Relaxed structures from a DFT study of one Kr atom in amorphous Si2N2O

They can include metastable forms, forms that only their symmetry keeps from distorting, and reference structures, such as a clean host or a free molecule. Many lattices were held, and may come from another functional. Learned potentials proposed many of the starting structures, and made any amorphous part.

A cell of the film with one added Kr (1 Kr, 44 N, 22 O and 44 Si atoms), relaxed in r2SCAN+rVV10:
111
Lattice="10.8818 0.0427 0.0285 0.0427 10.5321 -0.1121 0.0285 -0.1121 10.9284" pbc="T T T"
Si 2.871 0.152 0.121
Si 0.629 2.393 0.189
N 9.366 5.245 0.303
Si 3.942 6.102 0.266
Si 7.244 10.522 0.491
Si 8.867 3.594 0.619
N 7.094 6.495 1.095
N 4.523 7.51 1.21
Si 1.742 4.34 1.284
O 6.586 9.343 1.336
Kr 4.791 2.554 1.366
O 7.555 1.259 1.527
N 3.379 4.985 1.451
Si 8.66 6.352 1.541
N 9.548 7.926 1.486
N 1.84 8.012 1.599
N 3.512 10.464 1.56
Si 6.213 7.733 1.695
Si 3.423 8.701 1.829
N 0.923 2.889 1.855
O 0.866 5.567 1.887
N 8.997 3.092 2.338
Si 1.36 6.854 2.747
Si 7.778 1.961 2.966
O 0.073 9.79 3.016
Si 10.561 3.053 3.086
Si 3.725 5.25 3.135
O 8.868 5.839 3.137
Si 10.043 8.49 3.06
Si 3.418 0.225 3.394
N 6.449 7.943 3.443
N 3.663 9.085 3.503
N 5.311 5.361 3.706
N 2.76 6.571 3.688
O 1.973 0.798 3.815
N 0.059 7.2 3.818
N 7.188 0.477 3.903
N 2.898 3.991 3.919
O 10.446 1.705 4.034
N 6.763 2.865 4.055
O 8.841 8.868 4.062
Si 7.292 9.307 4.094
Si 0.488 0.348 4.245
N 10.904 4.353 4.195
Si 9.987 5.835 4.339
N 4.365 1.322 4.375
Si 6.01 6.714 4.587
Si 3.393 7.849 4.607
Si 6.063 1.444 4.751
Si 6.082 4.261 4.789
Si 3.546 2.782 4.954
Si 1.52 4.292 5.01
N 4.773 7.383 5.53
N 6.934 5.559 5.551
O 6.769 9.273 5.638
N 2.06 2.879 5.822
N 0.542 10.38 5.799
N 4.914 3.461 5.877
N 2.67 8.463 6.004
O 1.314 5.521 6.109
N 9.551 5.905 6.12
O 9.303 1.365 6.453
N 6.403 1.307 6.608
O 7.99 3.541 6.562
Si 1.317 9.103 6.706
Si 8.094 5.184 6.779
Si 4.132 8.201 6.863
Si 0.113 6.216 7.02
Si 6.414 10.064 6.981
Si 8.018 2.056 7.122
O 0.352 7.837 7.106
Si 10.7 0.907 7.153
Si 5.123 2.553 7.325
N 4.783 9.736 7.393
Si 2.164 2.744 7.481
N 3.608 1.764 7.606
O 0.72 2.056 7.837
O 6.595 7.095 7.877
N 7.653 9.591 8.074
N 2.004 9.93 8.115
O 2.365 4.177 8.23
O 3.995 7.31 8.217
Si 3.531 0.179 8.299
N 10.301 -0.014 8.546
N 8.01 5.093 8.604
N 5.878 3.121 8.741
N 10.903 5.605 8.704
N 8.13 1.635 8.752
Si 7.465 8.104 8.898
Si 5.361 7.013 9.014
Si 8.703 0.052 9.07
Si 1.538 4.982 9.412
Si 0.797 10.083 9.383
Si 6.607 4.524 9.601
Si 9.33 5.753 9.569
N 8.859 7.44 9.646
Si 6.852 2.105 9.771
O 3.859 0.555 9.856
N 5.222 5.587 9.947
O 6.096 8.23 9.854
N 0.361 8.62 10.226
N 2.404 6.295 10.255
O 6.356 0.683 10.392
O 2.878 8.967 10.493
N 1.434 3.758 10.596
N 8.709 9.948 10.578
N 1.317 0.729 10.686
O 9.943 2.425 10.797
N 7.33 3.413 10.771
Si 1.743 7.809 10.815
Si 9.624 8.481 10.818

A cell of the film with one added Kr (1 Kr, 44 N, 22 O and 44 Si atoms), relaxed in r2SCAN+rVV10:
111
Lattice="10.8818 0.0427 0.0285 0.0427 10.5321 -0.1121 0.0285 -0.1121 10.9284" pbc="T T T"
Si 2.821 0.134 0.09
Si 0.698 2.389 0.337
N 9.22 5.299 0.28
Si 7.173 0.103 0.623
Si 8.874 3.574 0.579
Si 2.268 5.044 0.683
Si 5.195 6.1 0.778
N 6.85 6.479 1.329
N 4.702 7.683 1.333
N 3.89 5.095 1.388
O 7.272 1.406 1.537
N 9.359 7.908 1.506
O 6.753 9.445 1.462
N 3.485 10.498 1.523
Si 8.547 6.311 1.551
N 1.875 7.95 1.605
Si 3.422 8.726 1.789
O 1.282 5.414 1.931
N 0.878 2.418 1.956
Si 6.268 7.982 1.953
N 8.992 3.044 2.276
Si 1.439 6.796 2.773
O 0.104 9.713 2.923
Si 7.763 2.002 2.95
Si 10.579 2.878 3.022
Si 10.033 8.447 3.047
Si 3.776 5.275 3.137
O 8.78 5.773 3.111
Si 3.384 0.227 3.343
N 3.687 9.102 3.47
N 6.6 8.025 3.612
N 2.829 6.595 3.733
N 10.911 7.125 3.733
N 5.332 5.463 3.779
O 1.958 0.687 3.922
N 2.937 4.006 3.853
N 7.22 0.57 3.982
N 6.778 2.951 3.958
O 10.345 1.612 4.117
N 10.878 4.26 4.102
O 8.947 8.938 4.133
Si 0.434 0.268 4.204
N 4.369 1.327 4.22
Si 7.417 9.433 4.236
Si 9.972 5.723 4.257
Si 3.453 7.903 4.615
Si 6.114 4.286 4.741
Si 6.059 6.775 4.702
Si 6.014 1.597 4.752
Si 3.54 2.737 4.814
Si 1.503 4.236 4.894
N 6.909 5.543 5.623
N 4.839 7.524 5.583
N 2.085 2.848 5.716
N 5.035 3.205 5.698
N 0.439 10.203 5.741
O 6.901 9.308 5.756
O 1.26 5.454 6.019
N 9.534 5.862 6.021
N 2.678 8.44 6.017
O 9.127 1.136 6.435
O 8.082 3.484 6.522
N 6.376 1.31 6.651
Si 8.136 5.122 6.736
Si 1.292 9.03 6.694
Si 0.07 6.139 6.944
Si 4.129 8.286 6.92
Si 6.406 10.116 7.032
Si 10.563 0.72 7.056
Si 7.988 2.018 7.129
O 0.364 7.739 7.106
Kr 4.02 5.22 7.2
Si 5.081 2.487 7.29
Si 2.013 2.614 7.357
N 4.764 9.82 7.366
N 3.53 1.769 7.596
O 0.578 1.908 7.599
O 6.503 7.227 7.94
N 1.963 9.887 8.099
O 1.91 3.989 8.175
N 7.601 9.673 8.171
Si 3.475 0.184 8.292
O 3.957 7.584 8.407
N 10.288 10.435 8.42
N 7.977 5.134 8.515
N 10.716 5.553 8.631
N 5.843 3.128 8.687
N 8.128 1.691 8.783
Si 7.415 8.191 8.942
Si 8.691 0.11 9.121
Si 5.327 7.156 9.135
Si 1.245 4.837 9.384
Si 0.758 10.083 9.375
Si 6.631 4.515 9.462
Si 9.232 5.809 9.53
N 8.771 7.483 9.699
O 3.852 0.492 9.841
Si 6.801 2.13 9.766
N 5.449 5.684 9.995
O 6.109 8.333 9.983
N 2.007 6.136 10.319
N 0.309 8.639 10.287
O 6.299 0.712 10.378
O 2.855 8.896 10.538
N 1.319 0.734 10.596
N 8.704 10.043 10.648
O 10.032 2.564 10.718
N 7.291 3.457 10.735
N 1.534 3.72 10.671
Si 1.679 7.758 10.832
Si 9.567 8.525 10.856

A cell of the film with one added Kr (1 Kr, 44 N, 22 O and 44 Si atoms), relaxed in r2SCAN+rVV10:
111
Lattice="10.8818 0.0427 0.0285 0.0427 10.5321 -0.1121 0.0285 -0.1121 10.9284" pbc="T T T"
Si 1.577 7.885 -0.078
Si 9.438 8.649 -0.044
Si 2.71 0.171 0.127
Si 0.656 2.419 0.279
N 9.217 5.314 0.324
Si 8.852 3.598 0.626
Si 2.252 5.03 0.653
Si 7.213 0.174 0.766
Si 5.154 6.098 0.847
N 6.816 6.511 1.33
N 3.864 5.072 1.401
N 4.657 7.67 1.451
O 6.725 9.454 1.505
Si 8.523 6.321 1.576
N 9.296 7.933 1.551
N 1.825 7.968 1.619
N 3.428 10.508 1.551
O 7.24 1.45 1.7
N 0.887 2.413 1.889
O 1.251 5.408 1.874
Si 3.362 8.736 1.865
Si 6.244 7.987 2.031
N 8.988 3.074 2.323
Si 1.404 6.765 2.748
Si 10.616 2.872 2.982
O 0.071 9.688 3.013
Si 7.795 2.057 3.09
O 8.754 5.74 3.109
Si 10.006 8.415 3.105
Si 3.776 5.243 3.159
Si 3.36 0.271 3.401
N 3.66 9.136 3.512
N 2.808 6.582 3.686
N 10.887 7.071 3.713
N 6.581 8.024 3.668
N 5.337 5.42 3.792
O 1.92 0.709 3.948
N 2.952 3.972 3.867
N 0.092 4.196 3.962
N 7.277 0.525 4.056
O 10.303 1.617 4.071
Si 0.395 0.29 4.25
N 6.754 2.914 4.163
Si 9.987 5.619 4.214
O 8.941 8.862 4.242
N 4.369 1.352 4.342
Si 7.425 9.388 4.322
Si 3.372 7.889 4.596
Si 5.999 6.761 4.714
Si 6.05 1.465 4.803
Si 3.552 2.799 4.935
Si 1.522 4.235 4.883
Si 6.079 4.305 4.912
N 4.726 7.455 5.571
N 2.033 2.838 5.737
N 6.879 5.631 5.657
O 6.762 9.322 5.792
N 0.37 10.309 5.805
N 4.854 3.498 5.931
N 9.672 5.515 5.91
O 1.349 5.48 5.983
N 2.582 8.498 5.959
O 9.16 1.399 6.51
N 6.292 1.339 6.684
O 7.835 3.643 6.672
Si 1.194 9.051 6.68
Si 8.154 5.432 6.784
Si 0.066 6.095 6.858
Si 3.997 8.226 6.87
O 0.312 7.719 7.026
Si 10.555 0.867 7.142
O 8.491 7.145 7.09
Si 6.305 10.121 7.091
Si 7.918 2.156 7.192
Si 5.026 2.567 7.363
Si 2.047 2.724 7.395
N 4.649 9.743 7.43
N 3.502 1.78 7.62
O 0.623 2.012 7.752
O 2.187 4.176 8.121
O 6.278 7.278 8.056
N 1.873 9.872 8.106
O 3.732 7.184 8.156
N 7.521 9.598 8.203
Si 3.363 0.198 8.293
Si 7.82 7.902 8.303
N 10.16 -0.035 8.558
N 7.956 5.142 8.626
N 10.738 5.549 8.604
N 7.977 1.649 8.822
N 5.759 3.15 8.801
Si 5.06 6.806 8.938
Si 8.587 0.088 9.152
Si 1.314 4.9 9.313
Si 0.668 10.071 9.389
Si 6.662 4.496 9.532
Si 9.252 5.81 9.571
N 8.689 7.485 9.743
O 3.736 0.536 9.855
Si 6.718 2.141 9.858
N 5.395 5.638 10.051
Kr 5.386 8.846 10.091
N 2.024 6.172 10.324
N 0.217 8.629 10.302
O 2.731 8.944 10.522
N 1.223 0.735 10.593
O 6.246 0.76 10.564
N 1.523 3.732 10.586
O 9.979 2.598 10.721
N 8.669 10.094 10.708
N 7.263 3.455 10.821

A cell of the film with one added Kr (1 Kr, 44 N, 22 O and 44 Si atoms), relaxed in r2SCAN+rVV10:
111
Lattice="10.8818 0.0427 0.0285 0.0427 10.5321 -0.1121 0.0285 -0.1121 10.9284" pbc="T T T"
Si 1.603 7.917 -0.025
Si 9.583 8.726 0.015
Si 2.837 0.202 0.111
N 9.154 5.287 0.32
Si 0.643 2.386 0.373
Si 8.817 3.56 0.641
Si 7.189 0.138 0.651
Si 2.127 5.074 0.732
Si 5.054 6.154 0.807
N 6.788 6.493 1.281
N 4.665 7.752 1.327
N 3.756 5.152 1.414
O 6.72 9.432 1.36
O 7.118 1.419 1.609
Si 8.485 6.337 1.571
N 9.32 7.941 1.56
N 3.434 0.076 1.666
N 1.848 7.971 1.66
Si 3.377 8.812 1.762
Si 6.247 8.005 1.902
N 0.804 2.369 1.987
O 1.183 5.417 2.008
N 8.912 3.023 2.328
Si 1.393 6.812 2.812
Si 7.675 2.024 3.008
O 0.098 9.686 3
Si 10.514 2.832 3.057
O 8.73 5.76 3.102
Si 10.002 8.437 3.124
Si 3.697 5.272 3.167
Si 3.368 0.303 3.393
N 3.634 9.169 3.448
N 6.657 8.031 3.537
N 5.303 5.392 3.697
N 2.778 6.613 3.765
N 10.865 7.103 3.764
N 2.882 3.989 3.888
N 7.225 0.535 3.985
O 1.932 0.731 3.963
O 10.289 1.568 4.142
N 10.821 4.209 4.094
N 6.733 2.918 4.159
Si 9.931 5.679 4.245
O 8.947 8.932 4.247
Si 0.423 0.266 4.257
Si 7.412 9.405 4.266
N 4.363 1.377 4.365
Si 6.039 6.747 4.529
Si 3.401 7.964 4.576
Si 6.046 1.475 4.809
Si 6.012 4.307 4.847
Si 3.523 2.814 4.945
Si 1.43 4.181 4.902
N 4.834 7.535 5.341
N 6.85 5.621 5.545
O 6.767 9.394 5.747
N 2.021 2.826 5.764
N 0.432 10.228 5.809
N 4.829 3.532 5.937
N 9.531 5.823 5.939
O 1.196 5.394 6.008
N 2.803 8.549 6.057
O 9.18 1.422 6.496
N 6.363 1.428 6.676
Si 1.347 9.027 6.727
Si 8.014 5.592 6.766
Si 4.422 8.216 6.794
O 7.975 3.814 6.877
Si 10.884 6.157 6.923
Si 10.56 0.794 7.095
O 0.398 7.709 7.081
Si 6.444 10.208 7.087
Si 8.007 2.264 7.205
Si 5.018 2.558 7.347
O 8.001 7.257 7.27
Si 2.022 2.62 7.412
N 4.825 9.767 7.466
N 3.518 1.73 7.6
O 0.605 1.921 7.709
O 5.334 7.167 7.711
Kr 2.955 6.334 7.905
N 7.745 9.799 8.095
N 1.981 9.845 8.164
Si 3.49 0.141 8.302
O 1.977 3.975 8.275
N 10.255 -0.029 8.575
N 10.553 5.421 8.588
Si 7.951 8.194 8.581
N 8.105 1.782 8.833
N 5.715 3.069 8.829
N 7.487 5.478 8.799
Si 6.045 6.694 9.044
Si 8.723 0.229 9.181
Si 1.114 4.802 9.412
Si 0.773 10.149 9.404
Si 9.168 5.856 9.619
O 6.622 8.061 9.612
Si 6.426 4.389 9.703
N 9.068 7.557 9.707
O 3.875 0.484 9.848
Si 6.752 2.08 9.809
N 5.256 5.602 10.075
O 6.302 0.64 10.37
N 1.764 6.155 10.414
N 0.347 8.794 10.409
N 1.357 0.812 10.584
O 2.89 8.908 10.642
N 1.413 3.737 10.727
N 8.745 10.136 10.705
O 9.962 2.546 10.772
N 7.221 3.374 10.848

A cell of the film (44 N, 22 O and 44 Si atoms), relaxed in r2SCAN+rVV10:
110
Lattice="10.8818 0.0427 0.0285 0.0427 10.5321 -0.1121 0.0285 -0.1121 10.9284" pbc="T T T"
Si 2.819 0.191 0.112
Si 0.675 2.429 0.316
N 9.243 5.278 0.329
Si 7.179 0.115 0.576
Si 8.847 3.562 0.598
Si 2.228 5.033 0.679
Si 5.219 5.874 0.867
N 4.7 7.665 0.913
N 6.84 6.407 1.342
O 6.686 9.395 1.288
N 3.828 5.032 1.444
O 7.212 1.38 1.546
N 9.319 7.916 1.514
N 3.522 10.512 1.532
Si 8.567 6.288 1.58
N 1.861 7.959 1.615
Si 3.41 8.733 1.698
Si 6.253 7.947 1.813
N 0.857 2.503 1.932
O 1.239 5.429 1.909
N 8.948 3.028 2.297
Si 1.408 6.794 2.778
Si 7.713 1.999 2.953
Si 10.558 2.893 3.026
O 10.904 9.743 3.041
O 8.771 5.769 3.133
Si 9.982 8.416 3.087
Si 3.704 5.214 3.185
Si 3.42 0.193 3.378
N 3.738 9.031 3.41
N 6.469 8.02 3.497
N 5.293 5.399 3.709
N 2.801 6.579 3.726
N 10.89 7.11 3.742
N 7.243 0.504 3.928
O 1.964 0.611 3.897
N 2.876 3.95 3.887
N 6.706 2.877 4.04
O 10.364 1.616 4.098
N 10.85 4.253 4.119
Si 0.431 0.276 4.247
O 8.849 8.799 4.176
Si 7.342 9.367 4.193
N 4.365 1.304 4.343
Si 9.94 5.71 4.312
Si 6 6.731 4.617
Si 3.436 7.877 4.626
Si 6.058 1.445 4.757
Si 6.068 4.269 4.792
Si 3.531 2.759 4.919
Si 1.459 4.199 4.933
N 6.926 5.568 5.464
N 4.797 7.406 5.597
O 6.7 9.36 5.664
N 2.028 2.801 5.76
N 0.459 10.307 5.816
N 4.866 3.478 5.859
O 1.27 5.448 6.027
N 9.536 5.872 6.036
N 2.696 8.468 6.036
O 9.264 1.467 6.485
N 6.371 1.359 6.617
O 7.859 3.689 6.629
Si 1.296 9.064 6.722
Si 7.98 5.498 6.822
Si 0.067 6.146 6.934
Si 4.145 8.177 6.967
Si 6.395 10.137 7.028
Si 10.639 0.894 7.133
Si 7.993 2.202 7.147
O 0.377 7.756 7.108
Si 5.086 2.568 7.301
O 7.447 7.1 7.312
Si 2.121 2.705 7.42
N 4.772 9.738 7.44
N 3.578 1.759 7.603
O 0.7 2.014 7.802
O 2.264 4.165 8.136
N 7.659 9.655 8.07
N 1.975 9.882 8.143
Si 3.491 0.175 8.295
O 4.053 7.331 8.397
N 10.257 -0.001 8.549
N 10.778 5.517 8.621
Si 7.614 8.015 8.612
N 5.803 3.153 8.733
N 7.986 5.102 8.654
N 8.072 1.7 8.772
Si 8.668 0.122 9.082
Si 1.367 4.883 9.31
Si 0.748 10.124 9.393
Si 6.628 4.516 9.51
Si 9.284 5.771 9.573
O 6.255 8.124 9.556
Si 4.968 7.209 9.742
N 8.858 7.467 9.678
Si 6.765 2.137 9.773
O 3.848 0.501 9.853
N 5.378 5.588 10.086
O 6.277 0.696 10.349
N 2.059 6.171 10.329
N 0.308 8.681 10.31
N 1.317 0.758 10.629
N 1.532 3.738 10.601
O 2.87 8.909 10.582
N 8.708 10.065 10.622
O 10.003 2.564 10.721
N 7.251 3.434 10.796
Si 1.647 7.773 10.845
Si 9.546 8.537 10.846

A cell of the film with one added Kr (1 Kr, 44 N, 22 O and 44 Si atoms), relaxed in r2SCAN+rVV10:
111
Lattice="10.9159 -0.0544 0.1311 -0.0544 10.9652 0.2415 0.1311 0.2415 10.8042" pbc="T T T"
N 1.89 0.162 0.317
N 1.953 6.526 0.46
O 4.188 9.891 0.517
Si 0.41 7.109 0.751
N 8.985 3.976 0.934
Si 3.498 6.062 0.933
Si 6.246 3.36 1.076
N 0.467 8.809 1.137
O 7.621 10.426 1.081
O 6.969 1.917 1.155
Si 10.043 2.611 1.235
N 4.595 2.999 1.249
N 4.447 7.425 1.375
Si 3.142 10.579 1.555
O 7.62 6.364 1.696
Si 8.733 7.534 1.684
Si 7.724 0.727 1.843
N 10.135 6.432 1.857
O 0.331 3.155 2.05
N 9.311 1.314 2.192
O 3.417 5.109 2.184
Si 8.287 4.961 2.276
N 3.979 0.66 2.417
N 6.769 4.179 2.524
Si 3.983 2.366 2.742
N 2.631 9.299 2.671
Si 0.948 9.049 2.785
Si 3.863 8.061 2.893
N 8.404 8.553 3.09
N 6.824 0.106 3.267
N 5.21 9.061 3.385
N 2.732 3.135 3.544
Si 1.068 3.28 3.512
Si 10.741 6.017 3.478
Si 10.177 0.759 3.59
Si 6.904 9.233 3.648
N 0.205 7.744 3.732
N 10.766 10.124 3.723
O 5.281 2.478 3.827
N 1.111 5.031 3.8
Si 3.003 5.18 3.757
N 9.159 5.29 3.814
O 3.154 6.936 3.816
Si 4.869 10.744 3.767
Si 5.939 4.013 4.014
Si 9.807 8.737 4.155
N 0.186 2.009 4.377
N 4.628 4.94 4.62
N 9.056 0.618 4.902
Si 7.44 0.251 4.975
N 4.46 0.103 5.129
O 7.254 6.82 5.125
N 7.159 4.11 5.24
Si 8.208 5.471 5.242
N 7.089 9.518 5.345
O 9.296 8.239 5.689
N 6.73 1.46 5.943
Si 10.121 1.53 5.912
Si 4.986 1.505 6.04
O 2.708 5.236 6.122
Si 7.364 8.084 6.158
Si 4.251 4.633 6.269
Si 7.543 2.909 6.387
N 4.14 2.936 6.528
O 0.669 7.019 6.541
N 9.277 2.879 6.589
N 9.22 5.711 6.673
Si 10.016 7.286 6.878
Si 3.878 10.377 6.93
N 10.689 0.363 7.056
Si 1.568 5.784 7.118
O 2.248 10.344 7.136
O 4.751 9.1 7.329
O 0.542 4.541 7.415
N 4.465 0.748 7.54
Si 9.841 4.258 7.486
N 7.076 7.812 7.7
Si 1.287 0.321 7.787
O 6.918 3.445 7.772
N 4.972 5.255 7.772
Si 3.662 2.138 8.055
N 9.752 8.398 8.156
N 2.457 6.422 8.41
Si 9.966 10.13 8.443
N 2.027 1.697 8.55
Si 5.816 8.49 8.489
Si 5.823 4.046 8.794
Si 4.09 6.158 8.922
O 9.343 3.963 9.001
N 4.462 3.037 9.241
O 8.608 10.504 9.217
N 0.381 10.509 9.329
Kr 6.618 1.193 9.396
N 4.66 7.651 9.45
Si 1.819 7.375 9.633
O 8.575 6.228 9.704
Si 9.478 7.562 9.659
O 2.299 8.946 9.792
N 0.149 7.222 9.892
N 6.343 9.247 9.998
Si 8.468 4.674 10.171
Si 1.518 1.853 10.254
N 6.779 4.269 10.277
N 4.088 5.318 10.421
Si 7.844 9.815 10.495
Si 1.266 9.939 10.641
O 10.864 2.179 10.7
Si 3.828 3.663 10.688
Si 4.943 8.682 10.836
O 2.323 3.118 10.854
N 8.881 8.529 10.954

A cell of the film with one added Kr (1 Kr, 44 N, 22 O and 44 Si atoms), relaxed in r2SCAN+rVV10:
111
Lattice="10.9159 -0.0544 0.1311 -0.0544 10.9652 0.2415 0.1311 0.2415 10.8042" pbc="T T T"
O 2.298 2.859 0.128
N 1.914 0.167 0.307
N 2.011 6.473 0.472
O 4.175 9.848 0.525
Si 0.489 7.098 0.803
Si 3.564 5.995 0.895
O 7.146 1.901 0.956
N 9.047 4.008 0.953
O 7.664 10.467 0.991
Si 6.348 3.295 1.068
Si 10.114 2.644 1.228
N 0.679 8.787 1.218
N 4.712 2.889 1.275
N 4.51 7.392 1.29
Si 3.176 10.643 1.503
O 7.657 6.336 1.695
Si 8.738 7.545 1.694
Si 7.846 0.736 1.777
N 10.176 6.475 1.891
O 0.403 3.182 2.042
O 3.551 4.983 2.103
N 9.43 1.325 2.151
Si 8.318 4.942 2.304
N 3.889 0.651 2.48
N 6.828 4.103 2.557
Si 4.049 2.33 2.773
Si 3.974 7.966 2.801
Si 0.999 9.053 2.887
N 2.76 9.387 2.876
N 8.396 8.55 3.088
N 7.088 0.124 3.167
N 5.178 9.035 3.414
N 2.775 3.143 3.526
Si 1.1 3.27 3.516
Si 10.763 6.013 3.507
O 3.145 6.818 3.548
Si 10.212 0.769 3.594
Si 6.88 9.371 3.594
Si 3.039 5.059 3.653
N 1.153 5.021 3.784
N 9.181 5.278 3.846
N 0.225 7.743 3.796
N 10.796 10.117 3.76
O 5.288 2.455 3.901
Si 4.095 10.374 3.871
Si 5.955 3.989 4.047
Si 9.788 8.732 4.162
N 0.239 2.007 4.385
N 4.615 4.925 4.626
Si 7.484 0.267 4.861
N 9.117 0.615 4.921
O 7.254 6.802 5.11
N 7.139 4.101 5.307
Si 8.197 5.455 5.273
N 7.065 9.548 5.301
N 4.192 11.013 5.43
O 9.284 8.227 5.708
Kr 2.781 8.202 5.78
N 6.728 1.418 5.852
Si 10.158 1.536 5.923
Si 4.988 1.462 5.983
Si 7.364 8.111 6.092
O 2.689 5.149 6.208
Si 4.24 4.57 6.279
Si 7.538 2.832 6.391
N 4.146 2.879 6.537
N 9.276 2.862 6.578
N 9.181 5.682 6.714
O 0.581 6.896 6.711
Si 9.944 7.269 6.945
N 10.726 0.41 7.11
Si 3.899 10.39 7.067
Si 1.549 5.676 7.213
O 4.854 9.159 7.391
O 2.292 10.412 7.367
Si 9.816 4.222 7.502
O 0.525 4.432 7.464
N 4.629 0.742 7.581
N 7.144 7.815 7.649
O 6.939 3.185 7.847
N 5.026 5.146 7.777
Si 1.282 0.392 7.895
Si 3.771 2.091 8.096
N 9.764 8.44 8.197
N 2.495 6.354 8.456
Si 5.902 8.485 8.467
Si 9.951 10.184 8.471
N 2.102 1.735 8.605
Si 5.901 3.936 8.82
Si 4.162 6.091 8.911
O 9.326 3.939 9.015
O 8.553 10.624 9.168
N 4.602 2.905 9.321
N 4.751 7.598 9.409
N 0.352 10.536 9.406
O 8.655 6.241 9.711
Si 1.867 7.345 9.654
Si 9.533 7.594 9.695
O 2.336 8.927 9.786
N 0.202 7.27 9.947
N 6.343 9.326 9.951
Si 8.509 4.692 10.193
Si 1.584 1.897 10.28
N 6.831 4.282 10.287
N 4.164 5.253 10.403
Si 7.855 9.86 10.443
Si 1.31 9.926 10.649
O 10.941 2.257 10.676
Si 3.944 3.598 10.728
Si 4.974 8.673 10.767
N 8.896 8.565 10.956

A cell of the film with one added Kr (1 Kr, 44 N, 22 O and 44 Si atoms), relaxed in r2SCAN+rVV10:
111
Lattice="10.9159 -0.0544 0.1311 -0.0544 10.9652 0.2415 0.1311 0.2415 10.8042" pbc="T T T"
N 1.839 0.188 0.297
N 2.005 6.514 0.42
O 4.076 9.828 0.585
Si 0.49 7.148 0.766
O 7.081 1.914 0.906
Si 3.517 5.986 0.92
O 7.669 10.493 0.926
N 9.019 3.976 0.957
Si 6.286 3.299 1.086
Si 10.109 2.65 1.208
N 0.676 8.822 1.21
N 4.638 2.944 1.316
N 4.449 7.383 1.345
Si 3.086 10.665 1.517
O 7.615 6.328 1.648
Si 8.692 7.542 1.606
Si 7.83 0.767 1.698
N 10.155 6.502 1.815
O 0.409 3.178 2.012
N 9.411 1.341 2.1
O 3.452 5.094 2.208
Si 8.268 4.941 2.27
N 3.789 0.69 2.486
N 6.793 4.103 2.565
Si 3.992 2.367 2.812
Si 3.929 7.966 2.876
Si 0.958 9.084 2.888
N 2.704 9.397 2.93
N 8.345 8.565 2.994
N 7.036 0.194 3.065
Si 10.716 6.05 3.45
N 5.143 9.084 3.357
Si 1.07 3.313 3.505
Si 6.843 9.436 3.467
Si 10.182 0.812 3.553
N 2.739 3.188 3.589
N 10.741 10.157 3.716
N 1.09 5.064 3.769
Si 3.002 5.128 3.78
N 9.13 5.324 3.775
O 3.169 6.905 3.816
N 0.155 7.775 3.755
Si 4.044 10.387 3.835
O 5.266 2.453 3.89
Si 5.943 3.978 4.074
Si 9.722 8.781 4.075
N 0.21 2.038 4.359
N 4.614 4.885 4.683
Si 7.442 0.335 4.754
N 9.062 0.7 4.853
N 7.067 9.628 5.135
Si 8.224 5.506 5.233
O 7.292 6.883 5.247
N 7.16 4.135 5.323
N 4.151 10.957 5.407
O 9.285 8.356 5.669
N 6.689 1.422 5.822
Si 10.113 1.566 5.884
Si 4.96 1.362 6.016
O 2.647 5.158 6.103
Si 7.415 8.318 6.056
Si 4.145 4.452 6.293
Si 7.517 2.832 6.395
N 4.073 2.753 6.548
N 9.391 5.74 6.54
N 9.272 2.906 6.565
O 0.745 7.092 6.56
Si 10.078 7.352 6.814
Si 3.731 10.303 6.984
N 10.631 0.412 7.07
Si 1.586 5.809 7.131
O 2.119 10.351 7.178
O 4.43 8.922 7.345
Si 9.87 4.281 7.445
O 0.555 4.583 7.497
N 4.547 0.583 7.577
N 7.074 8.566 7.594
Si 1.198 0.346 7.823
O 6.834 3.04 7.846
N 4.743 4.925 7.852
Kr 7.104 5.985 8.005
Si 3.733 1.972 8.117
N 9.737 8.406 8.129
N 2.498 6.452 8.405
Si 5.695 8.683 8.436
Si 9.869 10.178 8.423
N 2.05 1.657 8.568
Si 5.832 3.801 8.857
O 9.268 3.985 8.926
Si 4.097 6.058 8.939
O 8.486 10.636 9.118
N 4.566 2.747 9.389
N 4.787 7.557 9.439
N 0.292 10.502 9.353
Si 1.902 7.446 9.614
Si 9.562 7.623 9.669
O 2.381 9.021 9.765
O 8.865 6.203 9.932
N 0.248 7.448 9.907
N 6.185 9.45 9.965
Si 1.521 1.886 10.237
Si 8.506 4.644 10.203
N 6.799 4.245 10.293
N 4.106 5.22 10.434
Si 7.759 9.882 10.376
O 10.886 2.279 10.622
Si 1.267 9.946 10.616
Si 3.886 3.558 10.732
Si 4.908 8.668 10.814
O 2.358 3.1 10.879
N 8.805 8.579 10.873
